Relaxed structures from a DFT study of the Σ5 (430)/(100)[001] asymmetric tilt grain boundary in rock-salt TiN

They can include metastable forms and reference structures, such as a clean host or a free molecule. Learned potentials proposed many of the starting structures, and made any amorphous part.

One form of the boundary (57 N and 57 Ti atoms), relaxed in r2SCAN:
114
Lattice="4.2322 0 0 2.1161 10.5805 -0.0005 0 -0.4547 26.4691" pbc="T T T"
Ti 1.058 5.29 0
N 3.174 5.29 0
N 3.174 8.228 0.407
Ti 5.29 8.28 0.38
N 1.058 0.643 0.855
Ti 3.174 0.679 0.889
N 1.058 3.585 1.296
Ti 3.174 3.576 1.27
N 5.29 6.564 1.65
Ti 3.174 6.548 1.726
Ti 3.174 9.532 2.026
N 5.29 9.514 2.105
N 3.174 1.9 2.588
Ti 1.058 1.898 2.707
Ti 1.058 4.896 2.955
N 3.174 4.861 2.982
N 3.174 7.845 3.37
Ti 5.29 7.767 3.353
Ti 3.174 0.095 3.712
N 1.058 0.205 3.795
Ti 3.174 3.283 4.162
N 1.058 3.185 4.294
N 5.29 6.127 4.703
Ti 3.174 6.173 4.74
Ti 3.174 9.114 4.898
N 5.29 9.185 5.077
Ti 1.058 4.399 5.843
N 3.174 4.423 5.898
Ti 5.29 7.614 6.209
N 3.174 7.467 6.281
Ti 3.174 3.781 7.795
N 1.058 3.9 7.818
N 3.174 1.844 7.884
N 3.174 10.341 7.88
N 5.29 8.313 8.041
Ti 3.174 8.387 8.014
Ti 1.058 1.783 8.066
Ti 5.29 10.406 8.091
Ti 1.058 4.12 9.938
N 1.058 1.893 10.025
N 3.174 4.038 9.971
Ti 3.174 1.954 10.065
N 5.29 6.116 10.089
Ti 5.29 8.11 10.052
N 3.174 8.207 10.08
Ti 3.174 10.305 10.119
N 5.29 10.351 10.067
Ti 3.174 6.105 10.207
Ti 1.058 1.901 12.115
N 1.058 4.007 12.11
Ti 5.29 10.351 12.144
N 3.174 1.887 12.173
Ti 3.174 3.984 12.161
N 3.174 6.117 12.198
Ti 5.29 6.108 12.228
Ti 3.174 8.245 12.18
N 5.29 8.228 12.205
N 3.174 10.359 12.209
Ti 1.058 4.016 14.241
Ti 1.058 -0.226 14.325
N 3.174 -0.235 14.26
N 1.058 1.896 14.264
Ti 3.174 1.879 14.289
N 3.174 4.007 14.271
Ti 3.174 6.14 14.308
N 3.174 8.237 14.296
N 5.29 6.117 14.359
Ti 5.29 8.224 14.354
Ti 3.174 4.02 16.262
N 1.058 -0.227 16.403
Ti 3.174 -0.181 16.35
N 3.174 1.918 16.389
Ti 1.058 2.015 16.417
N 1.058 4.008 16.38
Ti 3.174 8.17 16.404
N 5.29 8.232 16.444
Ti 5.29 6.004 16.531
N 3.174 6.087 16.498
Ti 1.058 -0.281 18.378
N 1.058 1.812 18.428
Ti 5.29 8.342 18.403
Ti 3.174 1.737 18.455
N 3.174 -0.217 18.589
N 3.174 8.281 18.585
N 5.29 6.224 18.651
Ti 3.174 6.343 18.674
N 3.174 2.657 20.188
Ti 1.058 2.51 20.26
N 3.174 5.701 20.571
Ti 5.29 5.726 20.626
N 1.058 0.939 21.393
Ti 3.174 1.01 21.571
Ti 3.174 3.951 21.729
N 1.058 3.998 21.766
N 5.29 6.939 22.175
Ti 3.174 6.841 22.307
N 5.29 9.92 22.674
Ti 3.174 10.029 22.757
N 3.174 2.279 23.099
Ti 1.058 2.357 23.116
Ti 5.29 5.228 23.514
N 3.174 5.264 23.487
Ti 5.29 8.226 23.762
N 3.174 8.224 23.882
N 1.058 0.61 24.364
Ti 3.174 0.592 24.443
Ti 3.174 3.576 24.743
N 1.058 3.561 24.819
Ti 3.174 6.549 25.199
N 5.29 6.539 25.173
Ti 3.174 9.445 25.58
N 5.29 9.482 25.614
Ti 1.058 1.845 26.089
N 3.174 1.896 26.062

One form of the boundary (64 N and 64 Ti atoms), relaxed in r2SCAN:
128
Lattice="4.2322 0 0 2.1161 10.5805 -0.0022 -2.1161 4.2212 28.7531" pbc="T T T"
Ti 0 0 0
N 2.116 0 0
N 2.116 2.947 0.43
Ti 4.232 2.965 0.432
N 2.116 5.932 0.842
Ti 4.232 5.941 0.828
N 2.116 8.914 1.279
Ti 4.232 8.9 1.255
Ti 2.116 1.25 1.714
N 4.232 1.257 1.699
Ti 2.116 4.221 2.103
N 4.232 4.202 2.088
Ti 2.116 7.229 2.504
N 4.232 7.204 2.527
Ti 2.116 10.171 3.026
N 4.232 10.181 3.025
N 2.116 2.536 3.413
Ti 4.232 2.494 3.393
N 2.116 5.511 3.737
Ti 4.232 5.448 3.754
N 2.116 8.475 4.25
Ti 4.232 8.466 4.264
N 0 0.849 4.779
Ti 2.116 0.934 4.847
Ti 2.116 3.877 5.045
N 4.232 3.869 5.087
Ti 2.116 6.714 5.325
N 4.232 6.729 5.343
Ti 2.116 9.666 5.948
N 4.232 9.734 5.95
Ti 0 2.374 6.32
N 2.116 2.238 6.435
N 2.116 5.309 6.826
Ti 4.232 5.513 6.954
Ti 2.116 3.58 7.91
Ti 4.232 9.173 7.894
N 2.116 9.328 7.935
N 0 3.553 7.965
Ti 2.116 7.211 8.096
N 4.232 7.206 8.069
Ti 0 3.212 9.954
N 2.116 3.188 10.037
Ti 2.116 9.537 9.957
N 4.232 9.516 10.013
N 2.116 7.352 10.124
N 2.116 11.663 10.105
Ti 4.232 7.299 10.173
Ti 4.232 11.663 10.222
N 0 5.249 10.303
Ti 2.116 5.245 10.37
Ti 2.116 7.424 12.226
N 2.116 9.529 12.201
Ti 4.232 9.506 12.193
Ti 2.116 11.636 12.224
N 4.232 11.63 12.193
N 0 3.155 12.281
Ti 2.116 3.155 12.265
Ti 0 5.259 12.347
N 2.116 5.28 12.329
N 4.232 7.388 12.278
N 4.232 9.52 14.302
Ti 4.232 11.64 14.284
N 2.116 3.162 14.394
Ti 2.116 5.28 14.382
Ti 0 7.398 14.377
N 2.116 7.398 14.377
Ti 2.116 9.516 14.372
N 2.116 11.633 14.36
Ti 0 3.156 14.47
N 0 5.275 14.452
N 2.116 9.516 16.425
Ti 4.232 9.537 16.407
Ti 2.116 3.159 16.53
N 0 7.408 16.476
Ti 2.116 7.372 16.528
Ti 2.116 11.641 16.489
N 4.232 11.64 16.473
N 0 3.166 16.561
Ti 0 5.29 16.561
N 2.116 5.266 16.553
Ti 2.116 9.551 18.384
Ti 0 3.132 18.532
N 4.232 9.546 18.451
N 2.116 3.133 18.649
N 2.116 7.444 18.63
Ti 0 7.496 18.581
N 0 5.28 18.741
N 2.116 11.607 18.717
Ti 2.116 5.259 18.797
Ti 4.232 11.583 18.8
N 0 7.59 20.685
Ti 2.116 7.585 20.658
N 2.116 5.468 20.819
Ti 2.116 11.216 20.844
N 4.232 11.243 20.789
Ti 0 5.623 20.86
Ti 0 9.283 21.8
N 2.116 9.487 21.928
N 2.116 12.558 22.319
Ti 4.232 12.422 22.434
N 0 5.062 22.804
Ti 2.116 5.13 22.806
N 0 8.067 23.411
Ti 2.116 8.082 23.429
N 0 10.926 23.667
Ti 2.116 10.918 23.709
Ti 2.116 13.862 23.907
N 4.232 13.947 23.975
Ti 0 6.33 24.49
N 2.116 6.321 24.504
Ti 0 9.347 25
N 2.116 9.284 25.017
N 2.116 12.259 25.341
Ti 0 12.301 25.361
N 0 4.615 25.729
Ti 2.116 4.625 25.728
N 0 7.592 26.227
Ti 2.116 7.567 26.25
N 0 10.594 26.666
Ti 2.116 10.575 26.651
Ti 2.116 13.546 27.04
N 0 13.538 27.055
Ti 0 5.895 27.499
N 2.116 5.882 27.475
Ti 0 8.855 27.926
N 2.116 8.864 27.912
Ti 0 11.831 28.322
N 2.116 11.849 28.324

One form of the boundary (60 N and 60 Ti atoms), relaxed in r2SCAN:
120
Lattice="4.2322 0 0 2.1161 10.5805 0.0001 -2.1161 4.1432 27.4067" pbc="T T T"
Ti 1.058 5.29 0
N 3.174 5.29 0
Ti 5.29 8.247 0.394
N 3.174 8.263 0.415
N 1.058 0.632 0.841
Ti 3.174 0.63 0.876
N 1.058 3.596 1.29
Ti 3.174 3.609 1.26
N 5.29 6.538 1.673
Ti 3.174 6.575 1.692
Ti 3.174 9.547 2.114
N 5.29 9.54 2.121
Ti 1.058 1.879 2.545
N 3.174 1.905 2.561
N 3.174 4.861 2.941
Ti 1.058 4.848 2.988
Ti 5.29 7.838 3.299
N 3.174 7.825 3.375
N 3.174 10.79 3.841
Ti 5.29 10.772 3.941
Ti 3.174 3.2 4.237
N 1.058 3.167 4.269
Ti 3.174 6.085 4.626
N 1.058 6.14 4.652
Ti 3.174 8.996 4.966
N 5.29 9.101 5.058
Ti 1.058 1.58 5.445
N 3.174 1.499 5.538
N 3.174 4.428 5.968
Ti 1.058 4.447 6.051
Ti 1.058 7.431 6.166
N 3.174 7.506 6.337
N 1.058 2.618 7.206
Ti 3.174 2.687 7.152
N 1.058 5.867 7.478
Ti 3.174 5.879 7.459
Ti 1.058 2.157 9.209
N 3.174 2.101 9.293
Ti 1.058 6.263 9.445
N 1.058 8.425 9.378
N 3.174 10.535 9.378
N 3.174 6.273 9.485
Ti 3.174 8.44 9.536
Ti 5.29 10.521 9.508
N 1.058 4.165 9.66
Ti 3.174 4.155 9.694
N 1.058 2.068 11.545
Ti 3.174 2.056 11.53
N 3.174 8.428 11.526
N 1.058 10.535 11.504
Ti 3.174 10.589 11.549
N 1.058 6.299 11.623
Ti 3.174 6.3 11.59
Ti 1.058 8.402 11.555
Ti 1.058 4.161 11.68
N 3.174 4.183 11.685
Ti 3.174 8.416 13.635
N 3.174 10.54 13.633
Ti 1.058 10.554 13.625
N -1.058 2.072 13.703
Ti 1.058 2.072 13.703
N 3.174 6.304 13.726
N 1.058 8.419 13.68
N 1.058 4.184 13.774
Ti 3.174 4.17 13.782
Ti 1.058 6.308 13.771
N 1.058 10.541 15.721
Ti 3.174 10.563 15.727
Ti 1.058 8.424 15.817
N 3.174 8.425 15.783
Ti 1.058 4.135 15.858
N 3.174 4.189 15.902
N 1.058 6.296 15.88
Ti 3.174 6.321 15.852
Ti 1.058 12.667 15.876
N 3.174 12.656 15.862
Ti 1.058 10.569 17.713
N 3.174 10.559 17.747
Ti -1.058 4.202 17.899
Ti 1.058 6.284 17.871
N 1.058 8.451 17.922
N 1.058 4.189 18.029
N 3.174 6.299 18.029
Ti 3.174 8.461 17.962
N 1.058 12.623 18.114
Ti 3.174 12.567 18.197
Ti 1.058 8.844 19.948
N 3.174 8.857 19.929
N 3.174 12.106 20.2
Ti 1.058 12.036 20.254
N 1.058 7.217 21.07
Ti 3.174 7.293 21.24
N 1.058 10.296 21.438
Ti 3.174 10.276 21.355
N 1.058 13.225 21.869
Ti 3.174 13.143 21.961
N -1.058 5.623 22.348
Ti 1.058 5.728 22.441
Ti 1.058 8.639 22.781
N 3.174 8.584 22.755
N 3.174 11.557 23.137
Ti 1.058 11.524 23.17
Ti -1.058 3.952 23.465
N 1.058 3.934 23.566
N 1.058 6.899 24.032
Ti -1.058 6.886 24.108
Ti 3.174 9.876 24.419
N 1.058 9.863 24.466
N 1.058 12.819 24.846
Ti 3.174 12.845 24.862
N -1.058 5.184 25.286
Ti 1.058 5.177 25.292
Ti 1.058 8.149 25.715
N -1.058 8.186 25.734
Ti 1.058 11.115 26.146
N 3.174 11.128 26.117
Ti 1.058 14.094 26.531
N 3.174 14.091 26.566
Ti -1.058 6.477 27.012
N 1.058 6.461 26.992

One form of the boundary (132 N and 132 Ti atoms), relaxed in r2SCAN:
264
Lattice="8.4644 0 0.0007 -2.1161 10.5805 -0.0005 -2.1184 -3.4876 29.7725" pbc="T T T"
N 0.002 1.495 0.208
Ti 2.113 1.472 0.194
N 4.23 1.493 0.21
Ti 6.351 1.472 0.201
Ti 2.115 4.43 0.599
Ti 6.349 4.437 0.619
N 0.001 4.451 0.639
N 4.231 4.453 0.637
N 0.001 7.399 1.059
Ti 2.118 7.404 1.08
N 4.232 7.404 1.065
Ti 6.346 7.401 1.086
N 0 10.35 1.465
Ti -2.114 10.383 1.475
Ti 2.114 10.376 1.478
N 4.232 10.37 1.494
N 2.116 2.738 1.89
N 6.348 2.739 1.885
Ti 0.004 2.773 1.909
Ti 4.229 2.773 1.903
N 2.116 5.714 2.35
N 6.348 5.726 2.336
Ti 0.02 5.731 2.354
Ti 4.212 5.728 2.354
Ti 0.003 8.639 2.736
Ti 4.229 8.645 2.737
N 2.115 8.674 2.777
N 6.349 8.682 2.771
Ti 2.115 1.011 3.13
N 0.003 1.064 3.147
N 4.229 1.065 3.147
Ti 6.349 1.061 3.191
Ti 6.348 4.029 3.543
N 0.004 4.024 3.602
Ti 2.117 3.999 3.598
N 4.228 4.024 3.602
N 0.003 6.98 4.057
N 4.229 6.979 4.059
Ti 6.35 6.96 4.146
Ti 2.114 6.998 4.156
Ti -2.119 9.989 4.44
Ti 2.119 9.991 4.446
N 0 9.944 4.451
N 4.232 9.946 4.456
Ti 0.066 2.295 4.808
N 2.116 2.289 4.804
Ti 4.166 2.295 4.807
N 6.348 2.36 4.868
Ti 0.018 5.198 5.207
Ti 4.214 5.198 5.207
N 2.116 5.266 5.328
N 6.348 5.318 5.283
Ti 0 8.362 5.642
Ti 4.232 8.363 5.644
N -2.115 8.285 5.728
N 2.115 8.282 5.727
N 0.002 0.636 6.152
N 4.23 0.636 6.154
Ti 2.117 0.702 6.21
Ti 6.347 0.663 6.212
Ti 6.349 3.649 6.38
N 0.011 3.776 6.621
N 4.222 3.775 6.621
Ti 2.115 4.079 7.075
Ti -2.104 9.467 7.323
Ti 2.104 9.457 7.328
N -0.002 9.411 7.377
N 4.233 9.417 7.378
Ti -0.008 2.089 7.616
N 2.116 2.143 7.609
Ti 4.24 2.087 7.615
N 6.348 2.062 7.654
N 2.116 4.639 9.112
Ti 4.24 8.912 9.344
N -2.117 8.874 9.445
Ti -0.008 8.918 9.377
N 2.117 8.867 9.442
N 6.348 4.62 9.49
N -0.009 6.737 9.499
N 4.241 6.739 9.501
Ti 2.116 2.412 9.615
Ti 6.348 2.438 9.608
N 0.004 2.455 9.63
N 4.228 2.453 9.63
Ti -0.054 4.634 9.615
Ti 4.286 4.632 9.616
Ti -2.115 6.729 9.646
Ti 2.115 6.74 9.59
Ti -0.01 0.346 9.846
Ti 4.242 0.339 9.846
N 6.348 0.347 9.804
N 2.116 0.357 9.785
N 0 4.617 11.631
N 4.232 4.618 11.631
N -2.115 6.725 11.631
N 2.116 6.712 11.595
Ti 0 2.502 11.724
Ti 4.232 2.506 11.723
N 6.347 2.485 11.749
Ti 2.116 4.588 11.685
Ti 6.348 4.59 11.705
Ti 0.015 6.757 11.655
Ti 4.217 6.761 11.655
Ti -2.118 8.828 11.72
N 0 8.834 11.685
Ti 2.117 8.81 11.711
N 4.232 8.832 11.692
Ti 6.348 0.35 11.82
N 0 0.376 11.809
Ti 2.116 0.366 11.802
N 4.232 0.372 11.808
N 2.117 2.481 11.751
Ti 2.116 6.726 13.741
Ti 2.116 2.499 13.846
N -2.116 4.608 13.803
Ti 0.001 4.608 13.76
N 2.116 4.607 13.783
Ti 4.231 4.602 13.758
Ti -2.116 6.723 13.763
N 0.001 6.724 13.786
N 4.231 6.721 13.786
N -2.116 8.836 13.821
Ti -0.001 8.827 13.844
N 2.116 8.835 13.821
Ti 0.003 0.375 13.867
N 2.116 0.368 13.917
Ti 4.229 0.377 13.868
N 6.348 0.368 13.917
N -0.001 2.493 13.87
N 4.233 2.492 13.87
Ti 6.348 2.498 13.862
Ti 4.233 8.826 13.853
Ti -0.001 -1.734 15.92
Ti 4.233 -1.735 15.928
Ti -2.116 4.593 15.91
N 0 4.6 15.903
Ti 2.116 4.593 15.927
N 4.233 4.599 15.902
N -2.116 6.724 15.856
Ti 0.003 6.715 15.905
N 2.116 6.723 15.855
Ti 4.229 6.717 15.906
N 2.116 -1.744 15.952
N 6.348 -1.744 15.952
N 0.001 0.37 15.987
Ti 2.116 0.366 16.031
N 4.231 0.368 15.986
Ti 6.348 0.368 16.009
Ti 0.001 2.49 16.014
N 2.116 2.485 15.989
Ti 4.231 2.484 16.013
N 6.348 2.484 15.97
N -2.115 4.607 18.023
Ti 0 4.585 18.049
N 2.115 4.611 18.021
Ti 4.232 4.59 18.048
Ti -2.116 6.742 17.953
N 0 6.72 17.965
Ti 2.116 6.725 17.971
N 4.232 6.716 17.964
N 0 -1.74 18.081
Ti 2.115 -1.719 18.062
N 4.232 -1.742 18.087
Ti 6.35 -1.736 18.052
Ti 0.015 0.331 18.118
Ti 4.217 0.334 18.118
N 6.348 0.367 18.142
Ti -2.116 2.502 18.068
N 0 2.474 18.142
Ti 2.116 2.504 18.087
N 4.232 2.475 18.142
N 2.117 0.38 18.177
Ti 4.242 6.746 19.926
Ti -0.01 6.753 19.926
N -2.116 6.745 19.968
N 2.116 6.735 19.988
Ti 6.347 0.363 20.126
N 0.005 4.639 20.142
N 4.228 4.636 20.142
Ti 2.117 0.352 20.182
Ti -0.054 2.46 20.157
Ti 4.287 2.458 20.158
Ti -2.115 4.654 20.164
Ti 2.116 4.68 20.157
N 2.115 -1.775 20.331
N 6.35 -1.783 20.327
N -0.008 0.353 20.271
N 4.241 0.355 20.273
N -2.116 2.471 20.282
Ti -0.008 -1.82 20.429
Ti 4.24 -1.826 20.395
N 2.116 2.453 20.66
N -2.116 5.03 22.119
N 2.116 4.949 22.163
Ti -0.008 5.005 22.157
Ti 4.24 5.003 22.157
Ti 2.129 -2.366 22.445
Ti 6.336 -2.375 22.45
N -0.001 -2.325 22.395
N 4.234 -2.32 22.395
Ti 2.117 3.013 22.697
N 0.01 3.317 23.151
N 4.221 3.316 23.152
Ti -2.117 3.443 23.392
Ti -2.115 6.429 23.561
Ti 2.115 6.39 23.562
N 0.002 6.456 23.619
N 4.23 6.456 23.62
N 2.117 -1.191 24.045
N 6.347 -1.193 24.045
Ti 0 -1.271 24.129
Ti 4.232 -1.27 24.131
N 2.116 1.825 24.444
N -2.116 1.774 24.489
Ti 0.018 1.894 24.566
Ti 4.214 1.894 24.565
N -2.116 4.732 24.905
Ti 0.066 4.797 24.966
N 2.116 4.803 24.969
Ti 4.166 4.797 24.964
N 0 -2.854 25.317
Ti 2.113 -2.899 25.326
N 4.232 -2.853 25.321
Ti 6.352 -2.897 25.333
Ti -2.118 0.132 25.627
Ti 2.119 0.094 25.617
N 0.004 0.113 25.714
N 4.229 0.112 25.716
Ti -2.115 3.063 26.229
N 0.004 3.068 26.171
Ti 2.115 3.093 26.175
N 4.228 3.068 26.17
Ti -2.117 6.031 26.581
N 0.003 6.027 26.625
N 4.229 6.027 26.626
Ti 2.117 6.081 26.642
N -2.116 -1.591 27.002
Ti 0.003 -1.554 27.035
N 2.117 -1.582 26.995
Ti 4.229 -1.547 27.036
N -2.116 1.366 27.436
Ti 0.02 1.363 27.418
N 2.116 1.378 27.423
Ti 4.212 1.361 27.418
Ti 0.004 4.319 27.869
Ti 4.228 4.319 27.863
N -2.116 4.353 27.888
N 2.116 4.353 27.883
N 0 -3.278 28.279
Ti 2.118 -3.284 28.295
N 4.232 -3.258 28.307
Ti 6.346 -3.291 28.297
Ti -2.114 -0.309 28.686
N 0.001 -0.313 28.707
Ti 2.114 -0.313 28.693
N 4.231 -0.307 28.714
N 0.002 2.638 29.136
N 4.231 2.641 29.134
Ti -2.117 2.655 29.154
Ti 2.117 2.661 29.173
Ti -2.119 5.62 29.572
N 0.002 5.599 29.563
Ti 2.12 5.62 29.578
N 4.23 5.596 29.565
